Relaxed structures from a DFT study of these cases:
- the reaction BuNH2 → C4H10N* + H* (by N-H scission; BuNH2 = butylamine) on bare Cu(111)
- the reaction BuNH2 → C4H10N* + H* (by C-H scission; BuNH2 = butylamine) on bare Cu(111)
- butylamine adsorbed on bare Cu(111)

They can include metastable forms and reference structures, such as a clean host or a free molecule. Learned potentials proposed many of the starting structures, and made any amorphous part.

A slab (C4Cu64H11N), relaxed in r2SCAN+rVV10 with the first 32 atoms held:
80
Lattice="10.07 0 0 -5.035 8.7209 0 0 0 27.5" pbc="T T F"
Cu 0 1.454 6
Cu 2.518 1.454 6
Cu 5.035 1.454 6
Cu 7.552 1.454 6
Cu -1.259 3.634 6
Cu 1.259 3.634 6
Cu 3.776 3.634 6
Cu 6.294 3.634 6
Cu -2.518 5.814 6
Cu 0 5.814 6
Cu 2.518 5.814 6
Cu 5.035 5.814 6
Cu -3.776 7.994 6
Cu -1.259 7.994 6
Cu 1.259 7.994 6
Cu 3.776 7.994 6
Cu 1.259 0.727 8.056
Cu 3.776 0.727 8.056
Cu 6.294 0.727 8.056
Cu 8.811 0.727 8.056
Cu 0 2.907 8.056
Cu 2.518 2.907 8.056
Cu 5.035 2.907 8.056
Cu 7.552 2.907 8.056
Cu -1.259 5.087 8.056
Cu 1.259 5.087 8.056
Cu 3.776 5.087 8.056
Cu 6.294 5.087 8.056
Cu -2.518 7.267 8.056
Cu 0 7.267 8.056
Cu 2.518 7.267 8.056
Cu 5.035 7.267 8.056
Cu 2.512 0.002 10.093
Cu 5.025 0.002 10.093
Cu 7.544 0.002 10.098
Cu 10.063 0.004 10.101
Cu 1.251 2.184 10.094
Cu 3.768 2.205 10.133
Cu 6.286 2.183 10.095
Cu 8.805 2.185 10.1
Cu -0.007 4.369 10.089
Cu 2.526 4.355 10.13
Cu 5.008 4.355 10.135
Cu 7.546 4.367 10.094
Cu -1.265 6.547 10.098
Cu 1.248 6.545 10.091
Cu 3.767 6.547 10.092
Cu 6.289 6.546 10.091
Cu 2.492 1.439 12.119
Cu 5.038 1.435 12.117
Cu -0.012 1.456 12.143
Cu 7.55 1.451 12.132
Cu -1.263 3.641 12.135
Cu 1.224 3.635 12.111
Cu 6.309 3.632 12.11
Cu -2.524 5.825 12.13
Cu -0.009 5.82 12.138
Cu 2.498 5.844 12.112
Cu 5.033 5.849 12.109
Cu -3.784 8.001 12.143
Cu -1.268 7.998 12.14
Cu 1.248 7.998 12.142
Cu 3.767 8.004 12.14
Cu 3.772 3.636 12.309
H 6.225 3.482 14.274
N 3.638 3.665 14.411
H 2.681 3.976 14.564
H 3.678 2.703 14.743
H 4.643 5.476 14.67
H -1.387 3.779 14.82
H -3.009 5.681 15.011
C 4.579 4.51 15.185
C 5.95 3.873 15.272
C 7.03 4.845 15.723
C -1.669 4.19 15.796
H 5.918 2.995 15.929
H -0.9 4.91 16.083
H 4.187 4.699 16.191
H -1.657 3.368 16.517
H 6.761 5.274 16.695

A slab (C4Cu64H11N), relaxed in r2SCAN+rVV10 with the first 32 atoms held:
80
Lattice="10.07 0 0 -5.035 8.7209 0 0 0 27.5" pbc="T T F"
Cu 0 1.454 6
Cu 2.518 1.454 6
Cu 5.035 1.454 6
Cu 7.552 1.454 6
Cu -1.259 3.634 6
Cu 1.259 3.634 6
Cu 3.776 3.634 6
Cu 6.294 3.634 6
Cu -2.518 5.814 6
Cu 0 5.814 6
Cu 2.518 5.814 6
Cu 5.035 5.814 6
Cu -3.776 7.994 6
Cu -1.259 7.994 6
Cu 1.259 7.994 6
Cu 3.776 7.994 6
Cu 1.259 0.727 8.056
Cu 3.776 0.727 8.056
Cu 6.294 0.727 8.056
Cu 8.811 0.727 8.056
Cu 0 2.907 8.056
Cu 2.518 2.907 8.056
Cu 5.035 2.907 8.056
Cu 7.552 2.907 8.056
Cu -1.259 5.087 8.056
Cu 1.259 5.087 8.056
Cu 3.776 5.087 8.056
Cu 6.294 5.087 8.056
Cu -2.518 7.267 8.056
Cu 0 7.267 8.056
Cu 2.518 7.267 8.056
Cu 5.035 7.267 8.056
Cu 2.509 0.004 10.102
Cu 5.028 0.003 10.094
Cu 7.542 0.002 10.093
Cu 10.063 0.004 10.1
Cu 1.253 2.186 10.099
Cu 3.766 2.184 10.095
Cu 6.283 2.206 10.133
Cu 8.803 2.185 10.095
Cu -0.005 4.368 10.091
Cu 2.509 4.368 10.093
Cu 5.042 4.354 10.13
Cu 7.526 4.355 10.133
Cu -1.263 6.545 10.092
Cu 1.25 6.544 10.097
Cu 3.765 6.543 10.089
Cu 6.286 6.546 10.092
Cu 5.004 1.44 12.117
Cu 7.555 1.439 12.109
Cu -0.002 1.457 12.134
Cu 2.503 1.456 12.144
Cu -1.24 3.64 12.109
Cu 1.25 3.641 12.143
Cu 3.739 3.635 12.118
Cu -2.518 5.845 12.112
Cu -0.008 5.821 12.136
Cu 2.506 5.82 12.138
Cu 5.014 5.844 12.107
Cu -3.786 8.001 12.143
Cu -1.269 7.999 12.144
Cu 1.245 7.994 12.13
Cu 3.767 7.995 12.137
Cu 6.282 3.636 12.307
H 7.385 1.454 14.308
N 6.237 3.784 14.404
H -1.758 3.831 14.642
H 6.016 4.765 14.551
H 5.433 3.259 14.741
H 3.813 8.2 14.927
H -0.363 1.839 15.017
C 7.449 3.413 15.175
C 7.587 1.91 15.295
C 8.973 1.476 15.75
C 4.054 8.686 15.879
H 6.816 1.511 15.966
H 7.425 3.87 16.171
H 5.067 8.386 16.153
H 3.364 8.297 16.633
H -0.849 1.959 16.702

A slab (C4Cu64H11N), relaxed in r2SCAN+rVV10 with the first 32 atoms held:
80
Lattice="10.07 0 0 -5.035 8.7209 0 0 0 27.5" pbc="T T F"
Cu 0 1.454 6
Cu 2.518 1.454 6
Cu 5.035 1.454 6
Cu 7.552 1.454 6
Cu -1.259 3.634 6
Cu 1.259 3.634 6
Cu 3.776 3.634 6
Cu 6.294 3.634 6
Cu -2.518 5.814 6
Cu 0 5.814 6
Cu 2.518 5.814 6
Cu 5.035 5.814 6
Cu -3.776 7.994 6
Cu -1.259 7.994 6
Cu 1.259 7.994 6
Cu 3.776 7.994 6
Cu 1.259 0.727 8.056
Cu 3.776 0.727 8.056
Cu 6.294 0.727 8.056
Cu 8.811 0.727 8.056
Cu 0 2.907 8.056
Cu 2.518 2.907 8.056
Cu 5.035 2.907 8.056
Cu 7.552 2.907 8.056
Cu -1.259 5.087 8.056
Cu 1.259 5.087 8.056
Cu 3.776 5.087 8.056
Cu 6.294 5.087 8.056
Cu -2.518 7.267 8.056
Cu 0 7.267 8.056
Cu 2.518 7.267 8.056
Cu 5.035 7.267 8.056
Cu 2.505 0.004 10.092
Cu 5.025 0.005 10.092
Cu 7.549 0.005 10.092
Cu 10.063 0.005 10.097
Cu 1.249 2.182 10.094
Cu 3.767 2.184 10.1
Cu 6.286 2.184 10.102
Cu 8.805 2.182 10.093
Cu -0.009 4.383 10.13
Cu 2.509 4.362 10.094
Cu 5.027 4.365 10.101
Cu 7.544 4.364 10.095
Cu -1.252 6.535 10.129
Cu 1.234 6.535 10.131
Cu 3.77 6.547 10.092
Cu 6.285 6.548 10.092
Cu -0.01 1.457 12.139
Cu 2.505 1.458 12.143
Cu 5.024 1.463 12.141
Cu 7.544 1.459 12.145
Cu -1.286 3.618 12.117
Cu 1.264 3.617 12.118
Cu 3.77 3.635 12.141
Cu 6.28 3.637 12.142
Cu -2.556 5.815 12.115
Cu 2.537 5.811 12.107
Cu 5.026 5.821 12.143
Cu -3.787 8 12.139
Cu -1.281 8.026 12.112
Cu 1.257 8.029 12.105
Cu 3.77 8.002 12.131
Cu -0.014 5.815 12.286
N -0.045 5.859 14.369
H -0.904 6.34 14.627
H 1.217 7.498 14.553
H -0.143 4.903 14.702
H 2.006 5.942 14.739
C 1.111 6.512 15.017
H 2.886 8.619 15.558
C 1.001 6.64 16.525
C 2.592 8.641 16.61
H 6.768 0.591 16.698
H 0.131 7.263 16.77
H 0.817 5.652 16.961
H 3.105 6.578 16.962
C 2.26 7.25 17.143
H 8.454 0.363 17.166
H 2.13 7.294 18.227

A slab (C4Cu64H11N), relaxed in r2SCAN+rVV10 with the first 32 atoms held:
80
Lattice="10.07 0 0 -5.035 8.7209 0 0 0 27.5" pbc="T T F"
Cu 0 1.454 6
Cu 2.518 1.454 6
Cu 5.035 1.454 6
Cu 7.552 1.454 6
Cu -1.259 3.634 6
Cu 1.259 3.634 6
Cu 3.776 3.634 6
Cu 6.294 3.634 6
Cu -2.518 5.814 6
Cu 0 5.814 6
Cu 2.518 5.814 6
Cu 5.035 5.814 6
Cu -3.776 7.994 6
Cu -1.259 7.994 6
Cu 1.259 7.994 6
Cu 3.776 7.994 6
Cu 1.259 0.727 8.056
Cu 3.776 0.727 8.056
Cu 6.294 0.727 8.056
Cu 8.811 0.727 8.056
Cu 0 2.907 8.056
Cu 2.518 2.907 8.056
Cu 5.035 2.907 8.056
Cu 7.552 2.907 8.056
Cu -1.259 5.087 8.056
Cu 1.259 5.087 8.056
Cu 3.776 5.087 8.056
Cu 6.294 5.087 8.056
Cu -2.518 7.267 8.056
Cu 0 7.267 8.056
Cu 2.518 7.267 8.056
Cu 5.035 7.267 8.056
Cu 7.545 0.009 10.092
Cu 10.06 0.009 10.092
Cu 1.247 2.186 10.094
Cu 3.766 2.187 10.094
Cu 6.288 2.187 10.092
Cu 8.804 2.187 10.098
Cu -0.01 4.364 10.092
Cu 2.508 4.367 10.101
Cu 5.026 4.367 10.101
Cu 7.546 4.364 10.092
Cu 1.25 6.546 10.094
Cu 3.767 6.547 10.101
Cu 6.284 6.547 10.094
Cu -1.268 6.565 10.128
Cu -2.51 8.718 10.13
Cu -0.026 8.717 10.132
Cu -0.012 1.462 12.139
Cu 2.496 1.486 12.118
Cu 5.032 1.489 12.111
Cu 7.545 1.463 12.132
Cu -1.269 3.64 12.138
Cu 1.246 3.641 12.144
Cu 3.765 3.647 12.14
Cu 6.285 3.642 12.143
Cu -2.546 5.799 12.113
Cu 0.006 5.799 12.114
Cu 2.51 5.819 12.143
Cu 5.021 5.82 12.142
Cu -3.815 7.998 12.114
Cu 1.277 7.996 12.112
Cu 3.767 8.004 12.143
Cu -1.27 8.002 12.288
N -1.3 7.929 14.369
H -1.223 6.944 14.617
H -2.232 8.22 14.657
H 0.7 8.395 14.724
H 4.634 1.037 14.803
C -0.28 8.71 15.098
C -0.349 8.562 16.607
H 6.739 0.387 16.929
H -0.225 7.505 16.874
H 3.692 0.14 16.961
H 5.618 1.728 17.041
C 5.753 0.674 17.309
C 5.716 0.516 18.823
H 0.849 8.197 19.111
H 4.746 0.818 19.225
H 6.481 1.124 19.307

A slab (C4Cu64H11N), relaxed in r2SCAN+rVV10 with the first 32 atoms held:
80
Lattice="10.07 0 0 -5.035 8.7209 0 0 0 27.5" pbc="T T F"
Cu 0 1.454 6
Cu 2.518 1.454 6
Cu 5.035 1.454 6
Cu 7.552 1.454 6
Cu -1.259 3.634 6
Cu 1.259 3.634 6
Cu 3.776 3.634 6
Cu 6.294 3.634 6
Cu -2.518 5.814 6
Cu 0 5.814 6
Cu 2.518 5.814 6
Cu 5.035 5.814 6
Cu -3.776 7.994 6
Cu -1.259 7.994 6
Cu 1.259 7.994 6
Cu 3.776 7.994 6
Cu 1.259 0.727 8.056
Cu 3.776 0.727 8.056
Cu 6.294 0.727 8.056
Cu 8.811 0.727 8.056
Cu 0 2.907 8.056
Cu 2.518 2.907 8.056
Cu 5.035 2.907 8.056
Cu 7.552 2.907 8.056
Cu -1.259 5.087 8.056
Cu 1.259 5.087 8.056
Cu 3.776 5.087 8.056
Cu 6.294 5.087 8.056
Cu -2.518 7.267 8.056
Cu 0 7.267 8.056
Cu 2.518 7.267 8.056
Cu 5.035 7.267 8.056
Cu 2.509 0.004 10.104
Cu 5.026 0.003 10.108
Cu 7.546 0.005 10.097
Cu 10.061 0.005 10.098
Cu 1.25 2.184 10.1
Cu 3.767 2.186 10.1
Cu 6.287 2.185 10.097
Cu 8.804 2.183 10.099
Cu -0.008 4.362 10.098
Cu 2.51 4.365 10.101
Cu 5.026 4.365 10.101
Cu 7.544 4.364 10.103
Cu -1.267 6.546 10.107
Cu 1.252 6.547 10.101
Cu 3.768 6.546 10.099
Cu 6.285 6.546 10.102
Cu -0.011 1.459 12.139
Cu 2.506 1.464 12.137
Cu 5.026 1.468 12.131
Cu 7.542 1.46 12.134
Cu -1.268 3.635 12.134
Cu 1.251 3.636 12.138
Cu 3.765 3.64 12.142
Cu 6.28 3.637 12.137
Cu -2.535 5.818 12.136
Cu -0.002 5.81 12.126
Cu 2.51 5.819 12.137
Cu 5.02 5.819 12.138
Cu -3.794 8.003 12.135
Cu -1.277 8.003 12.147
Cu 1.259 8.004 12.136
Cu 3.768 8 12.139
H -1.017 7.905 14.249
H -2.514 5.96 14.497
H 1.467 7.563 14.637
H -0.028 5.664 14.673
H -1.551 3.653 14.807
H 6.019 0.37 15.001
C -0.5 7.677 15.223
N 0.878 8.115 15.258
C -2.032 5.665 15.448
H 6.926 3.799 15.55
C -0.604 6.184 15.459
C -2.113 4.156 15.603
H -1.066 8.232 15.979
H -2.614 6.16 16.233
H -0.113 5.934 16.406
H -1.688 3.833 16.556

A slab (C4Cu64H11N), relaxed in r2SCAN+rVV10 with the first 32 atoms held:
80
Lattice="10.07 0 0 -5.035 8.7209 0 0 0 27.5" pbc="T T F"
Cu 0 1.454 6
Cu 2.518 1.454 6
Cu 5.035 1.454 6
Cu 7.552 1.454 6
Cu -1.259 3.634 6
Cu 1.259 3.634 6
Cu 3.776 3.634 6
Cu 6.294 3.634 6
Cu -2.518 5.814 6
Cu 0 5.814 6
Cu 2.518 5.814 6
Cu 5.035 5.814 6
Cu -3.776 7.994 6
Cu -1.259 7.994 6
Cu 1.259 7.994 6
Cu 3.776 7.994 6
Cu 1.259 0.727 8.056
Cu 3.776 0.727 8.056
Cu 6.294 0.727 8.056
Cu 8.811 0.727 8.056
Cu 0 2.907 8.056
Cu 2.518 2.907 8.056
Cu 5.035 2.907 8.056
Cu 7.552 2.907 8.056
Cu -1.259 5.087 8.056
Cu 1.259 5.087 8.056
Cu 3.776 5.087 8.056
Cu 6.294 5.087 8.056
Cu -2.518 7.267 8.056
Cu 0 7.267 8.056
Cu 2.518 7.267 8.056
Cu 5.035 7.267 8.056
Cu 2.507 0.004 10.094
Cu 5.029 0.005 10.094
Cu 7.548 0.004 10.093
Cu 10.06 0.005 10.098
Cu 1.247 2.183 10.09
Cu 3.768 2.186 10.1
Cu 6.289 2.185 10.098
Cu 8.805 2.182 10.091
Cu -0.008 4.384 10.129
Cu 2.511 4.366 10.095
Cu 5.027 4.366 10.101
Cu 7.544 4.363 10.092
Cu -1.249 6.534 10.135
Cu 1.234 6.535 10.134
Cu 3.769 6.548 10.093
Cu 6.283 6.547 10.091
Cu -0.01 1.459 12.138
Cu 2.504 1.462 12.136
Cu 5.028 1.469 12.131
Cu 7.545 1.459 12.142
Cu -1.284 3.618 12.111
Cu 1.265 3.619 12.11
Cu 3.769 3.639 12.144
Cu 6.28 3.637 12.14
Cu -2.558 5.812 12.109
Cu 2.533 5.816 12.12
Cu 5.022 5.821 12.144
Cu -3.793 8 12.131
Cu -1.275 8.024 12.108
Cu 1.263 8.022 12.117
Cu 3.768 8.001 12.14
Cu -0.01 5.825 12.308
H -1.053 8.055 14.287
N 0.019 5.689 14.409
H 0.203 4.7 14.563
H -2.057 5.718 14.641
H 0.84 6.186 14.747
H 2.565 1.355 14.861
H -3.385 7.747 15.018
C -1.181 6.109 15.173
C -1.267 7.616 15.28
C -2.634 8.104 15.736
C 2.333 0.899 15.831
H -0.479 7.995 15.943
H 1.336 1.236 16.121
H -1.177 5.659 16.173
H 3.052 1.287 16.558
H -2.888 7.651 16.702

A slab (C4Cu64H11N), relaxed in r2SCAN+rVV10 with the first 32 atoms held:
80
Lattice="10.07 0 0 -5.035 8.7209 0 0 0 27.5" pbc="T T F"
Cu 0 1.454 6
Cu 2.518 1.454 6
Cu 5.035 1.454 6
Cu 7.552 1.454 6
Cu -1.259 3.634 6
Cu 1.259 3.634 6
Cu 3.776 3.634 6
Cu 6.294 3.634 6
Cu -2.518 5.814 6
Cu 0 5.814 6
Cu 2.518 5.814 6
Cu 5.035 5.814 6
Cu -3.776 7.994 6
Cu -1.259 7.994 6
Cu 1.259 7.994 6
Cu 3.776 7.994 6
Cu 1.259 0.727 8.056
Cu 3.776 0.727 8.056
Cu 6.294 0.727 8.056
Cu 8.811 0.727 8.056
Cu 0 2.907 8.056
Cu 2.518 2.907 8.056
Cu 5.035 2.907 8.056
Cu 7.552 2.907 8.056
Cu -1.259 5.087 8.056
Cu 1.259 5.087 8.056
Cu 3.776 5.087 8.056
Cu 6.294 5.087 8.056
Cu -2.518 7.267 8.056
Cu 0 7.267 8.056
Cu 2.518 7.267 8.056
Cu 5.035 7.267 8.056
Cu 2.509 0.003 10.098
Cu 7.544 0.008 10.098
Cu 1.249 2.18 10.094
Cu 3.772 2.185 10.102
Cu 6.287 2.184 10.1
Cu 8.798 2.182 10.095
Cu -2.526 4.382 10.121
Cu -0.011 4.362 10.095
Cu 2.513 4.367 10.099
Cu 5.029 4.364 10.103
Cu -1.269 6.546 10.089
Cu 3.769 6.549 10.099
Cu 6.281 6.546 10.093
Cu 1.256 6.551 10.092
Cu -5.028 8.715 10.122
Cu -0.024 8.718 10.123
Cu -0.015 1.458 12.13
Cu 2.51 1.476 12.125
Cu 5.025 1.458 12.146
Cu 7.539 1.46 12.143
Cu -1.267 3.639 12.147
Cu 1.255 3.636 12.119
Cu 3.766 3.64 12.147
Cu 6.283 3.639 12.143
Cu 0.014 5.815 12.097
Cu 2.51 5.823 12.139
Cu 5.004 5.811 12.134
Cu 1.249 7.999 12.144
Cu 3.762 8.001 12.141
Cu -2.54 5.824 12.173
Cu -3.789 8.001 12.195
Cu -1.27 7.998 12.194
H -2.519 7.258 13.145
H -0.136 1.727 14.587
H 1.538 3.621 14.585
H -0.989 6.292 14.592
H -1.378 4.011 14.838
H 0.682 6.13 14.95
H 2.299 1.267 14.95
C -0.376 4.401 14.995
N -0.241 5.707 14.959
C 0.75 3.518 15.358
C 0.365 2.052 15.51
H 1.286 0.118 15.82
C 1.575 1.169 15.766
H -0.37 1.945 16.315
H 1.214 3.898 16.28
H 2.077 1.438 16.699

A slab (C4Cu64H11N), relaxed in r2SCAN+rVV10 with the first 32 atoms held:
80
Lattice="10.07 0 0 -5.035 8.7209 0 0 0 27.5" pbc="T T F"
Cu 0 1.454 6
Cu 2.518 1.454 6
Cu 5.035 1.454 6
Cu 7.552 1.454 6
Cu -1.259 3.634 6
Cu 1.259 3.634 6
Cu 3.776 3.634 6
Cu 6.294 3.634 6
Cu -2.518 5.814 6
Cu 0 5.814 6
Cu 2.518 5.814 6
Cu 5.035 5.814 6
Cu -3.776 7.994 6
Cu -1.259 7.994 6
Cu 1.259 7.994 6
Cu 3.776 7.994 6
Cu 1.259 0.727 8.056
Cu 3.776 0.727 8.056
Cu 6.294 0.727 8.056
Cu 8.811 0.727 8.056
Cu 0 2.907 8.056
Cu 2.518 2.907 8.056
Cu 5.035 2.907 8.056
Cu 7.552 2.907 8.056
Cu -1.259 5.087 8.056
Cu 1.259 5.087 8.056
Cu 3.776 5.087 8.056
Cu 6.294 5.087 8.056
Cu -2.518 7.267 8.056
Cu 0 7.267 8.056
Cu 2.518 7.267 8.056
Cu 5.035 7.267 8.056
Cu 2.512 0.008 10.094
Cu 5.032 0.022 10.111
Cu 7.542 0.019 10.107
Cu 10.063 0.007 10.094
Cu 1.254 2.184 10.094
Cu 3.796 2.169 10.139
Cu 6.286 2.197 10.146
Cu 8.781 2.169 10.132
Cu -2.517 4.365 10.081
Cu -0.005 4.359 10.089
Cu 2.51 4.359 10.091
Cu 5.021 4.365 10.08
Cu -1.28 6.537 10.112
Cu 1.253 6.544 10.079
Cu 3.785 6.536 10.114
Cu 6.288 6.549 10.094
Cu 0.002 1.464 12.135
Cu 2.503 1.464 12.141
Cu 1.251 3.64 12.135
Cu -1.242 3.653 12.114
Cu 3.743 3.654 12.12
Cu 6.284 3.728 12.111
Cu -0.013 5.81 12.122
Cu 2.512 5.811 12.125
Cu 1.248 7.934 12.079
Cu -3.784 8.028 12.128
Cu -1.282 7.997 12.114
Cu 3.784 7.997 12.112
Cu 7.568 1.477 12.247
Cu -2.521 5.84 12.194
Cu 5.024 5.84 12.191
Cu 5.004 1.482 12.277
H 6.281 5.102 13.141
N 6.304 1.445 13.767
H 1.115 8.12 14.204
H 6.334 2.32 14.285
H 8.483 0.152 14.7
C 6.355 0.343 14.74
H 3.55 6.356 14.993
H 1.803 6.231 15.182
C 7.691 0.236 15.46
H 5.54 0.447 15.47
C 2.735 6.418 15.722
H 7.876 1.174 15.996
H 2.865 5.602 16.436
C 2.74 7.773 16.422
H 3.658 7.868 17.009
H 1.913 7.826 17.14
